Relaxed structures: amorphous SiO2/HfO2 with an oxide layer of 50% B and 50% Pb

Each slab has the added oxide between SiO2 below and HfO2 above. Learned potentials melted, quenched and relaxed it. DFT then relaxed only its middle, for up to 12 steps.

A slab (B4Hf24O106Pb4Si24), relaxed in r2SCAN:
162
Lattice="10.5 0 0 0 10.5 0 0 0 29" pbc="T T F"
O 0.8 4.905 5.113
O 2.121 7.28 5.097
O 3.674 9.359 5.402
O 4.831 1.484 5.506
O 0.813 2.128 5.458
O 10.127 7.461 5.468
O 3.021 3.514 5.574
Si 0.868 6.426 5.681
O 6.137 9.443 5.737
Si 1.425 3.586 5.861
O 0.05 10.174 5.871
Si 4.831 10.38 5.981
Si 3.241 7.932 6.069
O 5.405 4.219 6.247
Si 4.372 2.923 6.262
O 4.287 6.705 6.253
Si 9.913 8.779 6.421
O 6.742 6.724 6.49
Si 0.687 0.964 6.608
Si 6.857 8.357 6.733
O 8.355 8.876 6.651
Si 5.452 5.758 6.86
O 1.055 6.288 7.299
O 2.126 0.716 7.351
O 1.073 3.748 7.437
O 2.691 8.242 7.586
O 4.603 10.493 7.573
O 10.264 1.556 7.832
O 4.023 2.496 7.805
O 0.096 8.623 7.884
Si 3.498 0.993 8.203
Si 1.317 7.613 8.189
O 6.269 8.581 8.219
O 5.309 5.519 8.467
Si 0.381 2.865 8.591
O 9.543 3.664 9.118
Si 6.846 8.662 9.737
O 3.397 1.034 9.793
O 1.467 2.736 9.76
O 6.771 3.751 9.796
Si 5.34 4.584 9.818
O 1.435 7.4 9.76
O 7.789 10.001 9.869
O 4.059 3.615 10.1
O 7.498 7.197 10.089
Si 8.354 3.577 10.216
Si 2.932 2.479 10.444
O 8.559 1.999 10.75
O 5.773 8.91 10.896
Si 8.477 0.38 11.051
O 8.603 4.951 11.138
O 5.237 5.621 11.067
Si 2.087 7.731 11.2
O 3.287 8.807 11.164
Si 8.234 6.536 11.388
O 9.844 10.031 11.395
O 9.422 7.612 11.617
O 2.673 6.32 11.729
B 10.198 8.73 11.686
O 2.7 2.273 11.992
Si 4.651 8.792 12.02
O 0.981 8.483 12.104
Si 4.182 5.956 12.273
O 7.644 0.3 12.452
O 7.445 6.601 12.81
O 4.711 7.402 12.889
O 4.796 10 13.087
O 4.059 4.805 13.348
O 8.073 2.641 13.688
Si 7.649 1.073 13.855
Pb 2.875 3.111 13.878
O 0.243 3.313 14.337
B 5.403 10.143 14.307
Si 7.547 6.205 14.376
O 6.143 0.843 14.479
Si 9.176 3.536 14.523
O 8.743 5.108 14.504
O 8.765 0.449 14.878
O 6.126 5.752 15.005
O 5.304 9.231 15.295
O 7.781 7.504 15.388
Hf 5.453 7.364 15.997
O 8.849 3.053 16.087
B 8.809 0.647 16.246
O 3.739 6.57 16.539
Pb 5.673 2.614 16.645
Pb 1.052 2.707 16.571
Pb 9.521 8.038 16.659
O 10.055 0.586 16.86
O 7.634 0.701 16.946
B 8.849 3.999 17.107
O 3.755 1.577 17.206
O 10.085 4.418 17.522
O 7.686 4.426 17.593
O 5.949 7.271 17.94
Hf 3.483 5.96 18.368
O 2.064 4.475 18.492
O 1.649 7.011 18.527
O 5.142 4.713 18.555
O 8.888 9.32 18.554
O 1.887 9.742 18.625
O 8.92 6.624 18.668
O 5.297 10 18.735
Hf 3.489 0.555 18.832
Hf 10.472 0.354 18.908
Hf 7.295 0.5 18.929
O 6.147 2.12 18.936
Hf 6.98 5.777 18.911
O 1.38 1.777 19.047
Hf 0.248 5.674 19.057
O 8.947 1.408 19.455
O 3.788 7.317 19.851
Hf 1.89 8.382 20.135
O 3.711 2.038 20.18
Hf 2.027 3.3 20.206
Hf 5.288 3.433 20.191
Hf 5.378 8.568 20.154
O 7.02 7.285 20.343
Hf 8.867 8.183 20.262
O 0.136 7.192 20.496
O 0.343 4.438 20.576
O 6.92 4.594 20.556
O 0.115 9.717 20.609
O 7.17 9.799 20.622
O 3.594 4.579 20.653
O 3.576 9.705 20.668
O 1.873 3.33 22.289
O 5.37 3.332 22.291
O 8.872 3.326 22.293
O 1.872 8.578 22.305
O 5.371 8.579 22.305
O 8.871 8.575 22.304
O 1.873 0.604 22.493
O 5.375 0.604 22.495
O 8.873 0.599 22.498
O 1.872 5.856 22.49
O 5.377 5.856 22.495
O 8.874 5.854 22.491
Hf 0.123 4.742 22.775
Hf 3.623 4.744 22.775
Hf 7.125 4.742 22.779
Hf 0.124 9.99 22.789
Hf 3.623 9.991 22.789
Hf 7.122 9.989 22.791
Hf 1.874 2.08 23.875
Hf 5.373 2.08 23.876
Hf 8.874 2.075 23.877
Hf 1.873 7.323 23.884
Hf 5.375 7.325 23.886
Hf 8.875 7.322 23.884
O 0.126 3.37 24.246
O 3.619 3.372 24.246
O 7.119 3.369 24.248
O 0.124 0.932 24.307
O 3.624 0.933 24.305
O 7.123 0.931 24.311
O 0.123 6.176 24.306
O 3.623 6.177 24.305
O 7.129 6.176 24.309
O 0.123 8.617 24.261
O 3.622 8.617 24.261
O 7.119 8.616 24.262

A slab (B4Hf24O106Pb4Si24), relaxed in r2SCAN:
162
Lattice="10.5 0 0 0 10.5 0 0 0 29" pbc="T T F"
O 8.537 1.519 5.242
O 7.318 6.586 5.344
O 7.627 9.33 5.278
O 8.149 4.062 5.517
O 9.685 7.836 5.474
O 0.241 3.421 5.585
O 1.026 5.926 5.748
Si 9.214 2.897 5.901
O 5.529 4.662 5.889
Si 8.112 7.9 5.908
Si 7.677 0.293 5.973
O 2.837 4.144 6.136
Si 7.079 5.138 6.078
Si 0.442 7.311 6.327
O 6.146 0.677 6.406
Si 1.261 4.443 6.386
O 1.574 8.473 6.593
Si 4.309 4.074 6.814
O 4.557 2.524 7.127
O 8.451 0.153 7.39
O 9.367 2.627 7.499
O 7.882 7.853 7.529
Si 5.653 1.527 7.725
O 7.405 5.312 7.67
O 10.353 6.924 7.777
O 3.285 7.091 7.89
O 0.984 4.418 8.005
Si 2.449 8.462 7.976
O 4.376 4.827 8.249
Si 8.473 1.536 8.259
O 7.002 2.208 8.329
O 3.362 9.729 8.324
Si 7.291 6.694 8.518
O 5.745 7.101 8.666
Si 4.351 6.326 8.825
O 5.084 0.846 9.06
Si 10.29 7.047 9.334
O 1.216 8.14 9.265
Si 1.029 4.362 9.582
O 8.567 6.919 9.615
Si 3.893 10.48 9.674
O 8.929 1.208 9.781
O 0.805 2.829 10.052
O 0.123 5.61 10.062
O 2.478 4.678 10.203
O 2.858 0.982 10.443
O 4.164 6.458 10.449
O 4.569 9.305 10.571
O 9.11 9.369 11.015
Si 9.391 0.458 11.137
Si 1.562 1.801 11.066
Si 2.946 5.8 11.271
O 0.477 0.666 11.383
O 6.92 8.102 11.534
O 1.839 6.881 11.684
Si 5.559 8.922 11.781
O 9.629 7.108 12.119
Si 8.488 8.281 12.079
O 6.581 4.775 12.303
O 1.96 2.654 12.404
O 8.643 0.971 12.502
O 3.317 4.894 12.597
O 5.801 10.343 12.643
Si 0.589 6.66 12.732
Pb 5.284 3.164 12.784
O 0.714 5.031 13.056
O 4.725 8.433 13.145
Si 2.015 4.064 13.274
O 8.375 9.061 13.525
B 6.677 5.301 13.562
B 5.12 9.667 13.655
Si 8.598 0.15 13.925
O 7.448 6.312 13.947
O 0.91 7.642 13.926
O 5.801 4.601 14.513
O 9.961 0.279 14.776
O 2.384 3.744 14.788
O 7.368 0.651 14.853
O 4.95 10.101 14.914
B 1.102 7.585 15.332
Si 6.012 0.607 15.738
O 5.282 2.043 15.722
O 1.844 6.434 15.746
O 1.848 8.852 15.808
Pb 7.894 7.133 15.974
O 10.256 7.751 15.996
Pb 2.565 2.01 16.102
O 7.792 3.697 16.326
Hf 0.03 9.663 16.331
Hf 5.835 3.972 16.447
Pb 3.861 8.216 16.557
O 3.752 3.731 17.234
Hf 2.066 5.17 17.177
O 6.148 10.409 17.174
O 1.027 3.394 17.282
B 8.697 4.06 17.261
O 9.151 5.352 17.336
O 5.991 5.781 17.295
O 8.857 9.768 17.383
O 3.44 6.461 18.099
O 0.746 10.157 18.227
O 9.031 3.108 18.26
O 3.756 9.994 18.272
O 5.994 3.043 18.422
O 0.879 6.386 18.481
O 7.744 7.469 18.733
Hf 9.372 6.346 19.146
Hf 5.701 10.187 19.116
Hf 0.63 3.056 19.236
Hf 3.985 3.152 19.225
Hf 6.148 6.394 19.211
Hf 9.278 10.097 19.224
O 2.354 1.83 19.291
O 2.292 4.378 19.405
O 7.54 0.753 19.48
Hf 2.245 10.247 19.499
Hf 7.512 2.913 19.622
O 7.618 4.992 19.68
Hf 2.413 6.528 19.794
O 5.33 8.278 19.798
O 4.815 1.302 19.95
O 10.16 1.337 19.947
O 10.188 4.682 20.03
O 4.774 4.893 19.979
O 9.905 8.295 19.95
O 2.511 8.402 20.128
O 6.278 3.042 21.535
O 6.277 6.546 21.538
O 6.276 10.053 21.534
O 1.031 3.037 21.556
O 1.03 6.542 21.559
O 1.031 10.044 21.557
O 3.749 3.044 21.739
O 9.004 3.039 21.743
O 3.747 6.546 21.736
O 9.004 6.543 21.746
O 3.747 10.045 21.737
O 9.003 10.042 21.741
Hf 4.866 1.295 22.018
Hf 10.121 1.291 22.038
Hf 4.865 4.795 22.019
Hf 10.118 4.791 22.041
Hf 4.864 8.297 22.017
Hf 10.12 8.293 22.04
Hf 2.286 3.042 23.138
Hf 7.526 3.04 23.124
Hf 2.286 6.543 23.138
Hf 7.527 6.544 23.125
Hf 2.286 10.043 23.139
Hf 7.527 10.044 23.123
O 0.99 1.295 23.515
O 6.234 1.3 23.495
O 0.989 4.793 23.515
O 6.233 4.797 23.492
O 0.99 8.294 23.515
O 6.234 8.302 23.488
O 3.435 1.292 23.555
O 8.676 1.29 23.557
O 3.433 4.795 23.553
O 8.673 4.79 23.556
O 3.434 8.293 23.555
O 8.674 8.294 23.558

A slab (B4Hf24O106Pb4Si24), relaxed in r2SCAN:
162
Lattice="10.5 0 0 0 10.5 0 0 0 29" pbc="T T F"
O 0.289 7.352 5.181
O 8.168 8.371 5.18
O 7.539 0.433 5.34
O 5.524 9.154 5.311
O 8.546 5.795 5.389
O 2.95 8.216 5.386
O 7.878 3.098 5.715
Si 9.219 7.242 5.714
Si 7.068 9.426 5.782
O 3.415 0.221 6.042
Si 4.06 9.236 6.041
O 9.895 1.526 6.109
O 10.325 4.081 6.087
Si 1.636 7.568 6.108
Si 8.265 1.59 6.217
O 1.94 2.366 6.235
Si 8.732 4.411 6.208
Si 0.412 2.685 6.651
O 2.099 6.208 6.881
Si 2.875 1.327 7.086
O 9.375 7.399 7.332
O 1.203 8.597 7.298
O 7.112 9.356 7.414
O 4.313 8.902 7.592
O 4.19 2.051 7.732
O 7.849 1.303 7.796
O 8.316 4.594 7.752
O 9.588 9.929 8.045
Si 10.303 8.498 8.095
O 1.874 0.763 8.276
O 0.317 2.795 8.28
O 5.764 4.244 8.281
O 3.12 4.274 8.306
Si 2.657 5.803 8.355
Si 8.041 10.284 8.381
Si 4.426 3.384 8.634
Si 7.183 4.741 8.836
O 3.954 6.67 8.811
Si 4.349 8.222 9.086
O 7.2 6.337 9.151
Si 0.985 1.702 9.253
O 1.431 5.87 9.476
O 10.173 8.293 9.72
O 3.359 9.049 10.04
O 7.978 10.043 9.953
O 5.689 8.121 10.052
O 10.382 1.031 10.201
O 2.001 2.449 10.245
O 4.67 2.956 10.166
O 7.641 3.949 10.179
Si 6.89 7.143 10.513
Si 9.098 9.065 10.691
Si 0.769 5.774 11.002
O 9.627 5.428 11.062
O 8.073 7.968 11.254
O 4.443 0.557 11.369
Si 8.161 4.852 11.426
Si 3.404 9.78 11.507
Si 4.595 2.153 11.553
O 6.898 5.929 11.64
Si 10.036 0.998 11.805
Si 1.84 2.939 11.766
O 1.428 4.484 11.791
O 1.068 7.077 11.832
O 8.536 1.612 11.883
O 9.783 9.851 11.95
O 1.92 10.219 11.91
O 5.979 2.422 12.354
O 3.32 2.731 12.401
O 0.645 2.042 12.504
O 3.927 8.838 12.742
Si 7.525 2.425 12.826
O 8.082 3.972 12.802
Pb 1.284 8.613 13.306
Pb 5.408 9.791 14.144
O 9.646 0.757 14.283
O 7.505 1.807 14.32
Pb 6.288 5.57 14.518
B 8.41 0.845 14.836
O 3.277 2.46 15.15
Pb 0.747 1.932 15.268
O 5.82 7.783 15.313
B 3.776 3.534 15.522
O 7.948 0.08 15.853
O 4.336 4.645 15.869
O 3.936 10.084 15.922
O 1.457 10.312 15.943
O 7.798 5.403 15.988
B 2.668 9.8 16.312
B 5.879 7.856 16.645
O 6.154 9.014 17.396
O 5.686 6.764 17.493
O 2.598 9.04 17.51
O 9.856 3.85 17.641
O 9.79 1.16 17.674
O 2.605 3.837 17.75
O 6.162 1.113 17.841
Hf 8.158 5.024 17.84
O 2.629 6.339 17.814
O 9.694 9.152 17.754
O 2.721 1.031 17.925
O 6.199 4.132 17.9
O 9.825 6.369 17.862
Hf 8.027 10.418 17.857
Hf 4.345 5.022 18.049
Hf 0.859 10.31 18.097
Hf 4.502 10.464 18.053
Hf 0.963 5.061 18.234
Hf 2.685 2.469 19.323
Hf 9.71 2.474 19.27
Hf 6.241 2.579 19.285
Hf 2.689 7.707 19.265
Hf 6.173 7.742 19.321
Hf 9.633 7.77 19.255
O 4.433 8.91 19.378
O 7.821 8.909 19.357
O 4.4 3.607 19.521
O 8.037 3.599 19.453
O 0.978 8.841 19.5
O 7.811 6.366 19.552
O 0.899 1.074 19.74
O 8.02 1.09 19.655
O 0.935 3.629 19.655
O 4.456 6.337 19.727
O 4.461 1.113 19.769
O 0.982 6.352 19.798
O 2.69 2.24 21.404
O 6.186 2.236 21.403
O 9.69 2.234 21.402
O 2.683 7.488 21.398
O 6.189 7.485 21.4
O 9.692 7.485 21.4
O 2.688 4.961 21.594
O 6.19 4.96 21.594
O 9.689 4.956 21.59
O 2.689 10.213 21.595
O 6.189 10.209 21.592
O 9.689 10.209 21.591
Hf 0.94 0.829 21.886
Hf 4.44 0.83 21.887
Hf 7.94 0.827 21.885
Hf 0.938 6.079 21.882
Hf 4.439 6.077 21.882
Hf 7.941 6.076 21.883
Hf 2.688 3.494 22.987
Hf 6.189 3.492 22.985
Hf 9.689 3.492 22.985
Hf 2.687 8.742 22.983
Hf 6.188 8.742 22.982
Hf 9.689 8.741 22.983
O 4.435 7.452 23.35
O 0.939 2.201 23.358
O 4.44 2.202 23.359
O 7.938 2.2 23.354
O 0.937 4.643 23.412
O 4.438 4.644 23.412
O 7.94 4.643 23.413
O 0.938 7.45 23.356
O 7.941 7.45 23.352
O 0.938 9.893 23.412
O 4.439 9.892 23.412
O 7.938 9.892 23.411

A slab (B4Hf24O106Pb4Si24), relaxed in r2SCAN:
162
Lattice="10.5 0 0 0 10.5 0 0 0 29" pbc="T T F"
O 8.62 4.161 5.111
O 5.714 4.137 5.303
O 0.747 5.16 5.269
O 2.702 7.331 5.396
O 5.277 7.773 5.583
O 3.892 2.138 5.731
O 7.341 6.293 5.72
Si 7.195 4.681 5.781
Si 10.064 4.243 5.931
O 3.81 9.864 5.908
O 3.202 4.806 6.019
Si 2.022 5.938 5.986
Si 4.367 3.67 6.154
Si 3.845 8.242 6.151
O 0.061 2.708 6.28
Si 6.628 7.547 6.437
O 7.486 8.92 6.369
O 9.301 0.423 6.549
Si 3.911 0.792 6.689
Si 8.727 9.537 7.2
O 7.202 4.192 7.319
O 9.757 8.275 7.282
Si 9.943 1.676 7.404
O 9.688 4.899 7.382
O 1.394 6.51 7.368
O 2.667 0.768 7.7
O 5.21 1.019 7.685
O 4.679 3.568 7.743
O 3.847 7.892 7.755
O 6.277 7.185 8.004
Si 0.535 7.675 8.089
Si 8.517 4.153 8.239
O 1.433 8.998 8.333
O 8.979 2.593 8.356
O 0.371 0.977 8.536
Si 1.675 0.043 8.737
Si 5.148 2.332 8.672
O 8.257 10.079 8.651
Si 4.896 7.31 8.861
O 6.466 2.717 9.536
O 8.203 5.019 9.541
O 4.425 5.977 9.607
O 0.117 7.108 9.576
O 4.175 1.743 9.848
O 5.055 8.502 9.935
O 2.174 0.173 10.29
Si 8.405 10.057 10.264
O 2.016 5.569 10.533
O 7.745 8.609 10.647
O 9.902 10.077 10.805
Si 0.611 6.268 10.874
O 7.579 0.814 10.956
Si 3.487 0.854 11.003
Si 6.958 2.314 11.047
Si 3.552 5.766 10.987
Si 8.471 4.956 11.123
O 10.065 5.113 11.317
Si 4.653 8.502 11.495
O 7.996 3.472 11.586
O 4.208 4.443 11.617
O 3.622 7.251 11.726
O 4.148 10.034 11.753
O 7.742 6.217 11.869
Si 7.456 7.813 12.004
O 5.741 2.35 12.108
O 3.179 1.954 12.16
O 0.712 7.253 12.213
O 5.915 8.084 12.42
Si 4.345 3.099 12.55
Pb 0.604 9.714 12.523
O 8.399 8.553 13.129
O 2.157 5.353 13.328
Si 1.329 6.666 13.705
B 8.087 9.686 13.843
O 4.26 3.445 14.088
O 6.847 9.982 14.236
O 9.178 10.498 14.213
O 2.139 7.905 14.391
O 0.249 6.393 14.882
Pb 2.355 3.951 14.984
B 6.396 0.224 15.355
O 6.601 1.527 15.522
B 9.581 10.162 15.547
Pb 8.437 2.567 15.679
O 10.247 9.039 15.727
Pb 4.3 7.859 15.789
Hf 1.085 7.658 16.316
O 5.738 9.941 16.265
O 9.18 0.501 16.536
O 2.636 6.018 16.57
O 2.635 9.038 16.763
O 0.222 6.496 17.834
O 3.658 3.182 17.908
O 8.398 3.355 17.88
O 0.845 0.929 18.149
O 4.759 8.252 18.118
Hf 2.696 4.865 18.232
O 7.921 8.801 18.181
O 0.801 3.934 18.26
O 0.645 8.949 18.296
Hf 6.051 9.864 18.266
Hf 9.51 4.978 18.514
O 7.374 5.822 18.459
Hf 2.445 10.195 18.487
Hf 9.484 10.305 18.545
O 4.811 5.581 18.558
O 4.441 0.543 18.662
O 7.443 0.785 18.732
B 6.097 5.735 19.012
Hf 4.144 2.36 19.633
O 2.444 6.43 19.575
Hf 0.854 2.368 19.669
Hf 7.878 2.473 19.663
Hf 0.69 7.546 19.712
Hf 4.262 7.387 19.794
Hf 7.81 7.587 19.786
O 9.606 1.257 19.931
O 2.465 1.196 20.015
O 9.498 6.398 20.008
O 6.028 3.232 20.05
O 2.604 8.901 20.089
O 2.594 3.746 20.186
O 9.519 3.783 20.179
O 6.092 8.953 20.195
O 9.506 8.959 20.215
O 6.086 6.378 20.261
O 0.795 2.544 21.838
O 4.294 2.55 21.836
O 7.802 2.544 21.838
O 0.799 7.793 21.846
O 4.298 7.798 21.844
O 7.807 7.793 21.847
O 0.797 5.072 22.039
O 4.298 5.076 22.031
O 7.799 5.073 22.036
O 0.794 10.322 22.041
O 4.296 10.323 22.036
O 7.799 10.32 22.04
Hf 2.548 3.962 22.32
Hf 6.047 3.963 22.319
Hf 9.548 3.959 22.324
Hf 2.545 9.21 22.329
Hf 6.046 9.211 22.328
Hf 9.548 9.208 22.332
Hf 0.795 1.299 23.426
Hf 4.295 1.299 23.42
Hf 7.796 1.297 23.424
Hf 0.798 6.545 23.431
Hf 4.3 6.546 23.426
Hf 7.801 6.544 23.429
O 6.044 0.153 23.849
O 2.545 2.594 23.795
O 6.044 2.593 23.79
O 9.546 2.593 23.8
O 2.551 5.399 23.848
O 6.048 5.4 23.847
O 2.547 7.842 23.802
O 6.049 7.842 23.8
O 9.551 7.84 23.809
O 2.546 0.153 23.851
O 9.545 0.151 23.854
O 9.547 5.398 23.852

A slab (B4Hf24O106Pb4Si24), relaxed in r2SCAN:
162
Lattice="10.5 0 0 0 10.5 0 0 0 29" pbc="T T F"
O 6.755 5.609 5.238
O 3.919 6.022 5.229
O 9.316 6.219 5.246
O 10.026 8.776 5.245
O 8.464 3.611 5.413
O 1.366 6.71 5.411
O 8.96 0.891 5.627
Si 8.218 5.173 5.812
Si 10.4 7.28 5.813
O 2.693 2.35 5.925
Si 5.292 5.45 5.912
O 5.055 3.831 5.979
O 0.951 0.298 6.093
Si 9.948 10.167 6.095
Si 8.991 2.382 6.332
Si 2.692 6.386 6.263
O 4.995 1.237 6.62
Si 4.161 2.634 6.597
O 0.071 2.704 6.604
Si 1.38 1.749 6.691
O 3.12 7.67 7.157
O 5.299 9.043 7.231
O 5.401 6.365 7.279
O 2.547 5.173 7.356
O 8.339 5.241 7.431
O 10.437 7.407 7.444
O 9.418 9.768 7.593
Si 5.199 0.071 7.746
O 8.08 2.36 7.686
Si 4.609 7.704 7.814
O 3.86 3.095 8.119
O 1.715 1.569 8.254
Si 9.597 8.398 8.443
O 6.625 0.3 8.454
O 3.906 0.121 8.724
Si 3.162 4.442 8.684
O 8.208 7.57 8.713
Si 8.342 5.941 8.872
Si 7.445 1.599 8.959
O 4.395 5.218 9.385
O 4.611 7.801 9.421
Si 2.777 1.04 9.478
O 6.229 2.554 9.45
O 9.73 5.78 9.696
O 7.283 5.166 9.808
O 2.004 4.521 9.867
O 10.407 8.36 9.867
O 8.531 1.267 10.086
O 3.733 2.064 10.432
Si 4.497 6.502 10.357
O 1.803 0.29 10.537
Si 9.994 6.991 10.732
Si 5.313 2.379 10.764
O 3.117 6.54 11.194
Si 6.689 5.048 11.318
Si 1.952 5.354 11.306
O 5.741 6.397 11.363
O 5.612 3.803 11.527
O 5.961 1.154 11.605
Pb 9.98 1.53 11.601
O 0.742 6.462 11.579
O 8.758 7.422 11.642
Pb 1.627 9.122 12.06
O 7.735 5.033 12.511
O 7.358 9.54 12.473
O 2.053 4.423 12.572
Si 8.588 8.528 12.85
O 9.978 9.41 12.795
Si 6.712 0.47 12.858
O 7.99 1.367 13.416
Pb 4.277 5.503 13.594
O 9.551 3.397 13.817
O 5.556 0.428 13.958
O 8.158 7.586 14.131
Hf 8.388 5.261 14.413
O 4.856 7.906 14.447
Si 8.573 2.374 14.606
Pb 1.452 3.805 14.798
O 4.136 3.744 14.926
O 6.298 5.691 15.007
O 7.432 3.416 15.135
O 10.346 5.533 15.15
O 2.978 6.641 15.322
B 5.622 10.466 15.251
B 3.983 7.569 15.442
O 6.639 9.646 15.627
Hf 6.54 7.684 15.699
O 9.272 1.652 15.857
O 4.641 0.453 16.059
Hf 5.606 3.989 16.151
O 8.316 6.172 16.365
O 4.384 7.887 16.725
Hf 10.364 5.98 17.141
O 1.707 4.876 17.224
O 4.57 5.154 17.406
O 4.925 2.632 17.532
Hf 2.987 6.506 17.542
O 1.16 7.368 17.491
Si 4.867 0.988 17.58
B 7.566 5.922 17.618
O 1.233 1.357 17.702
O 6.712 7.162 17.711
Hf 9.875 1.902 17.757
O 7.052 4.607 17.831
O 6.394 0.608 17.932
O 10.023 3.981 17.931
O 3.75 0.357 18.548
O 9.17 0.244 18.657
O 8.616 6.147 18.657
O 8.422 2.493 19.191
Hf 1.584 4.171 19.191
Hf 4.834 4.168 19.246
O 9.064 8.544 19.214
B 9.841 9.641 19.21
Hf 2.107 0.982 19.434
O 3.105 5.517 19.372
O 3.099 2.847 19.479
Hf 7.246 0.873 19.618
Hf 8.83 4.367 19.599
Hf 7.315 7.672 19.625
O 0.6 9.808 19.761
O 0.565 2.454 19.928
O 0.205 5.457 19.888
O 5.925 2.449 19.989
O 6.072 5.849 19.993
O 6.475 9.416 19.979
O 4.29 0.662 21.574
O 9.54 0.667 21.572
O 4.294 4.163 21.575
O 9.544 4.168 21.573
O 4.296 7.668 21.577
O 9.547 7.66 21.575
O 1.565 0.662 21.768
O 6.815 0.663 21.771
O 1.569 4.163 21.77
O 6.819 4.164 21.768
O 1.574 7.662 21.768
O 6.821 7.661 21.77
Hf 0.451 2.413 22.055
Hf 5.701 2.413 22.058
Hf 0.453 5.913 22.058
Hf 5.705 5.912 22.059
Hf 0.454 9.411 22.055
Hf 5.702 9.411 22.059
Hf 3.036 0.661 23.157
Hf 8.286 0.663 23.156
Hf 3.037 4.16 23.158
Hf 8.288 4.163 23.158
Hf 3.04 7.661 23.16
Hf 8.29 7.661 23.158
O 4.328 2.412 23.527
O 9.578 2.415 23.524
O 4.331 5.91 23.528
O 9.582 5.912 23.53
O 4.331 9.413 23.532
O 9.58 9.415 23.523
O 1.887 2.41 23.584
O 7.138 2.414 23.585
O 1.89 5.912 23.588
O 7.141 5.912 23.587
O 1.889 9.41 23.584
O 7.14 9.411 23.585

A slab (B4Hf24O106Pb4Si24), relaxed in r2SCAN:
162
Lattice="10.5 0 0 0 10.5 0 0 0 29" pbc="T T F"
O 10.09 9.16 5.135
O 9.346 1.275 5.219
O 10.116 6.56 5.205
O 9.196 4.045 5.351
O 2.081 8.043 5.444
Si 0.441 7.893 5.716
O 7.469 5.895 5.885
Si 9.2 10.285 5.911
Si 9.087 5.543 5.996
O 4.703 9.292 6.035
O 7.614 9.796 6.007
Si 9.341 2.633 6.14
O 5.853 1.203 6.201
O 4.55 5.86 6.192
Si 3.198 8.731 6.517
Si 6.062 10.117 6.546
O 5.995 3.833 6.662
Si 6.083 5.442 6.658
O 0.166 2.857 7.042
Si 6.465 2.39 7.144
O 8.076 2.392 7.12
O 2.293 9.936 7.111
O 10.027 10.475 7.316
Si 3.392 6.002 7.393
O 0.282 7.858 7.358
O 1.754 5.787 7.459
O 9.614 5.577 7.573
O 3.493 7.612 7.669
Si 1.002 10.329 8.011
O 6.267 6.156 8.101
Si 0.398 6.431 8.168
O 6.15 9.936 8.163
O 3.85 4.76 8.363
O 1.461 1.271 8.592
Si 0.568 2.601 8.584
O 6.029 2.026 8.662
O 1.536 3.747 9.204
Si 6.437 0.565 9.268
O 0.793 9.492 9.386
O 9.733 2.551 9.466
O 8.005 0.483 9.602
Si 3.101 3.931 9.596
Si 6.583 6.171 9.701
O 0.197 6.575 9.739
O 3.76 2.472 9.842
O 8.008 6.943 9.878
O 6.714 4.631 10.255
Si 8.935 1.53 10.413
O 5.414 6.921 10.535
O 5.519 0.527 10.575
Si 9.413 7.014 10.673
Si 0.255 9.706 10.895
Si 4.55 1.737 11.043
O 3.236 4.644 11.038
O 10.003 0.615 11.194
O 9.72 8.502 11.21
O 7.97 2.445 11.31
O 3.994 9.011 11.376
Si 6.875 3.622 11.517
O 5.472 2.839 11.83
O 9.367 5.997 11.893
Si 4.76 7.651 11.858
O 1.498 9.665 11.904
O 3.49 1.01 12.041
Si 3.043 9.936 12.301
O 3.428 6.791 12.405
Si 3.1 5.211 12.552
O 7.424 4.447 12.798
O 1.535 5.095 13.032
O 5.796 7.865 13.032
Si 8.897 5.094 13.129
B 0.858 3.886 13.335
O 9.974 3.896 13.314
O 1.504 2.757 13.596
O 4.074 4.58 13.699
O 3.126 9.579 13.866
Pb 3.392 2.311 14.491
O 8.813 5.943 14.476
Pb 1.784 7.831 14.461
Pb 7.644 1.845 14.787
Pb 5.4 8.86 15.02
O 3.476 6.976 15.407
O 7.696 10.136 15.454
Hf 4.545 5.361 15.666
O 6.417 4.357 15.837
O 9.98 0.042 15.908
O 6.065 6.874 15.911
Hf 7.779 6.002 16.132
O 3.194 3.827 16.177
B 8.682 10.183 16.339
O 5.931 1.708 16.448
O 8.492 2.711 16.598
B 0.339 0.455 16.911
O 0.587 1.738 17.25
O 8.811 7.316 17.21
B 5.037 1.295 17.391
O 4.57 0.035 17.584
Hf 6.503 3.394 17.689
O 0.892 9.98 17.737
O 8.573 9.995 17.722
O 4.743 4.963 17.811
O 8.109 4.821 17.856
O 0.95 4.282 18.023
O 4.702 2.351 18.243
Hf 9.698 3.091 18.166
Hf 2.95 3.6 18.183
O 1.158 7.181 18.185
Hf 10.072 8.34 18.335
O 7.584 2.201 18.897
O 4.071 7.716 18.851
Hf 4.534 9.517 19.283
O 2.352 2.144 19.353
Hf 8.162 0.438 19.526
Hf 1.184 0.647 19.515
Hf 0.893 5.731 19.462
Hf 4.853 6.048 19.526
O 6.546 7.117 19.456
O 9.912 1.673 19.577
Hf 8.04 5.91 19.593
O 2.879 4.948 19.79
O 9.726 7.019 19.819
O 9.744 4.447 19.929
O 6.372 4.545 19.916
O 9.857 9.679 19.977
O 2.724 9.834 20.018
O 6.413 9.908 19.951
O 1.083 0.471 21.63
O 4.594 0.466 21.634
O 8.094 0.47 21.632
O 1.077 5.718 21.627
O 4.593 5.715 21.629
O 8.082 5.721 21.63
O 1.083 3.195 21.82
O 4.586 3.189 21.818
O 8.083 3.194 21.823
O 1.088 8.445 21.816
O 4.591 8.442 21.822
O 8.089 8.443 21.827
Hf 2.834 4.308 22.108
Hf 6.335 4.312 22.113
Hf 9.832 4.313 22.111
Hf 2.839 9.561 22.113
Hf 6.342 9.561 22.116
Hf 9.839 9.565 22.114
Hf 1.083 1.728 23.212
Hf 4.587 1.728 23.213
Hf 8.086 1.727 23.213
Hf 1.085 6.978 23.207
Hf 4.588 6.975 23.21
Hf 8.088 6.975 23.214
O 2.836 0.436 23.581
O 6.343 0.437 23.585
O 9.839 0.437 23.587
O 2.835 2.877 23.638
O 6.332 2.878 23.642
O 9.834 2.879 23.64
O 2.835 5.686 23.572
O 6.337 5.686 23.586
O 9.832 5.687 23.582
O 2.836 8.125 23.638
O 6.336 8.127 23.644
O 9.841 8.128 23.64
